Relaxed surfaces of MgLi7Ge3SiCu4 (P-42m)

Miller indices refer to the conventional cell with roughly a = 5.9 Å, c = 5.9 Å. A slab's termination, or an adsorbate's site, needn't be the most stable one. Unless it was free, the lattice is the bulk crystal's, which may come from another functional.

A (111) slab (12 Cu, 9 Ge, 21 Li, 3 Mg and 3 Si atoms), relaxed in r2SCAN+rVV10 with the first 16 atoms held:
48
Lattice="8.362 0 0 4.181 7.2518 0 0 0 23.7964" pbc="T T F"
Li 8.362 4.845 10.576
Li 2.151 1.277 10.691
Li 6.211 1.277 10.691
Li 4.181 4.775 10.675
Ge 4.181 2.441 11.512
Si 8.362 2.441 11.512
Ge 6.272 6.067 11.512
Ge 10.453 6.067 11.512
Cu 2.081 3.603 12.333
Cu 6.281 3.603 12.333
Cu 4.181 0.068 12.407
Cu 8.362 0.078 12.392
Li 2.091 1.236 13.22
Li 6.272 1.236 13.22
Li 4.181 4.861 13.22
Mg 8.362 4.861 13.22
Li 8.362 0.006 6.895
Li 4.181 0.046 6.997
Li 2.12 3.596 7.011
Li 6.242 3.596 7.011
Ge 2.088 1.219 8.135
Ge 6.274 1.219 8.135
Si 4.181 4.834 8.124
Ge 8.362 4.832 8.058
Cu 6.247 6.015 8.437
Cu 10.477 6.015 8.437
Cu 4.181 2.477 8.75
Cu 8.362 2.466 8.86
Li 6.264 3.696 9.692
Li 10.46 3.696 9.692
Mg 4.181 7.216 9.686
Li 8.362 7.228 9.68
Li 4.181 2.453 14.096
Li 8.362 2.348 14.212
Li 6.188 6.13 14.235
Li 10.536 6.13 14.235
Si 4.181 0.039 15.25
Ge 6.288 3.669 15.317
Ge 10.436 3.669 15.317
Ge 8.362 0.043 15.392
Cu 2.128 1.222 15.638
Cu 6.234 1.222 15.638
Cu 4.181 4.875 15.667
Cu 8.362 4.936 15.693
Mg 4.181 2.441 16.789
Li 8.362 2.453 16.796
Li 6.273 6.101 16.808
Li 10.451 6.101 16.808

A (101) slab (12 Cu, 9 Ge, 21 Li, 3 Mg and 3 Si atoms), relaxed in r2SCAN+rVV10 with the first 16 atoms held:
48
Lattice="5.9128 0 0 0 8.3708 0 0 0 24.8995" pbc="T T F"
Li 4.392 4.197 11.345
Si 0 2.115 11.416
Li 2.956 2.115 11.416
Cu 1.472 4.161 11.379
Ge 0 6.3 11.416
Li 2.956 6.3 11.416
Li 4.392 0.032 11.486
Cu 1.472 0.068 11.452
Li 0 0.026 13.508
Ge 2.956 0.026 13.508
Li 1.521 2.049 13.498
Cu 4.441 2.082 13.463
Mg 0 4.212 13.508
Ge 2.956 4.212 13.508
Li 1.521 6.375 13.518
Cu 4.441 6.341 13.554
Li 4.794 8.363 6.438
Li 4.68 4.214 6.874
Li 2.956 2.082 7.234
Li 2.924 6.306 7.207
Ge 0.142 2.096 7.25
Si 0.164 6.301 7.326
Cu 1.381 8.347 7.349
Cu 1.319 4.232 7.467
Ge 3.066 4.192 9.144
Ge 3.038 0.022 9.155
Mg 5.851 0.017 9.317
Cu 4.461 6.246 9.254
Li 1.557 2.177 9.381
Cu 4.465 2.153 9.376
Li 5.858 4.203 9.39
Li 1.584 6.227 9.393
Li 4.438 0.027 15.546
Cu 1.459 8.363 15.496
Cu 1.493 4.258 15.607
Ge 0.111 2.131 15.728
Li 2.815 2.123 15.669
Li 4.421 4.224 15.673
Si 0.1 6.304 15.689
Li 2.805 6.316 15.677
Cu 4.39 6.304 17.416
Cu 4.359 2.125 17.487
Ge 3.04 0.023 17.701
Ge 3.016 4.228 17.703
Li 0.14 4.254 17.764
Mg 0.158 8.365 17.769
Li 2.162 2.149 18.935
Li 2.316 6.29 19.056

A (110) slab (12 Cu, 9 Ge, 21 Li, 3 Mg and 3 Si atoms), relaxed in r2SCAN+rVV10 with the first 16 atoms held:
48
Lattice="5.9252 0 0 0 8.362 0 0 0 24.8328" pbc="T T F"
Li 4.387 4.181 11.341
Cu 1.54 0 11.392
Ge 0 2.091 11.401
Li 2.963 2.091 11.401
Cu 1.54 4.181 11.41
Ge 0 6.272 11.401
Li 2.963 6.272 11.401
Li 4.387 0 11.462
Li 0 0 13.492
Ge 2.963 0 13.492
Li 1.538 2.03 13.492
Cu 4.386 2.1 13.492
Mg 0 4.181 13.492
Si 2.963 4.181 13.492
Li 1.538 6.332 13.492
Cu 4.386 6.262 13.492
Li 4.744 0 6.552
Li 4.704 4.181 6.818
Li 2.94 2.085 7.197
Li 2.94 6.277 7.197
Ge 0.149 2.076 7.254
Ge 0.149 6.286 7.254
Cu 1.454 0 7.409
Cu 1.343 4.181 7.461
Ge 3.086 4.181 9.122
Si 3.049 0 9.164
Mg 5.862 0 9.318
Cu 4.403 2.085 9.3
Cu 4.403 6.277 9.3
Li 1.586 2.151 9.366
Li 5.854 4.181 9.386
Li 1.586 6.211 9.366
Cu 1.526 0 15.516
Li 4.448 0 15.519
Cu 1.569 4.181 15.535
Li 2.827 2.087 15.649
Li 4.408 4.181 15.644
Li 2.827 6.275 15.649
Ge 0.107 2.105 15.708
Ge 0.107 6.257 15.708
Cu 4.332 2.047 17.459
Cu 4.332 6.315 17.459
Si 3.041 0 17.624
Li 0.13 4.181 17.712
Ge 3.019 4.181 17.685
Mg 0.152 0 17.75
Li 2.192 2.093 18.935
Li 2.192 6.269 18.935

A (221) slab (24 Cu, 18 Ge, 42 Li, 6 Mg and 6 Si atoms), relaxed in r2SCAN+rVV10 with the first 40 atoms held:
96
Lattice="8.362 0 0 4.181 12.5663 0 0 0 26.6033" pbc="T T F"
Li 8.362 2.071 10.989
Cu 6.262 8.332 11.045
Cu 10.462 8.332 11.045
Li 4.181 2.031 11.103
Ge 2.091 3.501 11.558
Ge 6.272 3.501 11.558
Mg 4.181 9.784 11.558
Li 8.362 9.784 11.558
Cu 8.362 4.95 12.079
Cu 4.181 4.956 12.061
Li 6.332 11.235 12.069
Li 10.392 11.235 12.069
Ge 4.181 0.012 12.543
Si 8.362 0.012 12.543
Li 6.272 6.295 12.543
Li 10.453 6.295 12.543
Cu 2.081 1.354 13.017
Cu 6.281 1.354 13.017
Li 8.362 7.658 12.961
Li 4.181 7.618 13.074
Li 4.181 2.805 13.529
Mg 8.362 2.805 13.529
Ge 6.272 9.089 13.529
Ge 10.453 9.089 13.529
Li 2.151 4.256 14.041
Li 6.211 4.256 14.041
Cu 4.181 10.544 14.033
Cu 8.362 10.537 14.05
Ge 4.181 5.599 14.515
Si 8.362 5.599 14.515
Li 6.272 11.882 14.515
Li 10.453 11.882 14.515
Li 4.181 0.68 14.932
Li 8.362 0.639 15.046
Cu 6.281 6.941 14.988
Cu 10.443 6.941 14.988
Ge 2.091 2.11 15.501
Ge 6.272 2.11 15.501
Li 4.181 8.393 15.501
Mg 8.362 8.393 15.501
Li 8.363 3.432 7.015
Ge 2.14 4.969 7.784
Ge 6.223 4.968 7.786
Li 4.18 11.271 7.808
Li 2.321 0.086 7.859
Li 6.042 0.086 7.859
Cu 8.363 5.976 8.234
Cu 4.182 6.171 8.328
Li 6.328 7.641 8.525
Li 10.397 7.64 8.525
Ge 8.363 1.276 8.562
Si 4.182 1.476 8.734
Cu 2.079 2.681 8.826
Cu 6.285 2.681 8.828
Li 8.361 9.489 8.781
Li 4.181 9.027 9.012
Mg 4.181 4.036 9.509
Ge 6.206 10.547 9.554
Ge 10.516 10.544 9.554
Li 8.363 4.025 9.655
Cu 8.363 11.9 9.92
Li 2.042 5.668 10.23
Li 6.319 5.668 10.23
Cu 4.182 11.947 10.207
Ge 8.36 7.144 10.386
Li 2.1 0.713 10.474
Li 6.264 0.712 10.475
Si 4.179 7.031 10.542
Cu 4.185 3.56 15.931
Cu 8.367 3.648 15.904
Li 6.183 9.886 16.074
Li 10.541 9.886 16.074
Li 2.087 4.709 16.479
Li 6.283 4.709 16.479
Si 8.362 11.29 16.773
Cu 2.117 0.009 16.873
Cu 6.248 0.009 16.874
Li 4.182 6.304 16.851
Ge 4.181 11.332 16.9
Li 8.363 6.333 17.228
Li 8.364 1.722 17.293
Mg 4.183 1.549 17.591
Ge 6.27 7.803 17.751
Ge 10.455 7.802 17.752
Cu 4.182 9.08 17.829
Cu 8.363 9.092 17.833
Ge 8.363 4.155 18.392
Si 4.182 4.273 18.419
Li 6.345 10.496 18.528
Li 10.379 10.495 18.528
Cu 2.101 5.491 18.676
Cu 6.266 5.491 18.676
Li 8.353 0.059 19.141
Li 2.068 2.957 19.305
Li 6.297 2.958 19.305
Mg 4.183 6.93 19.399
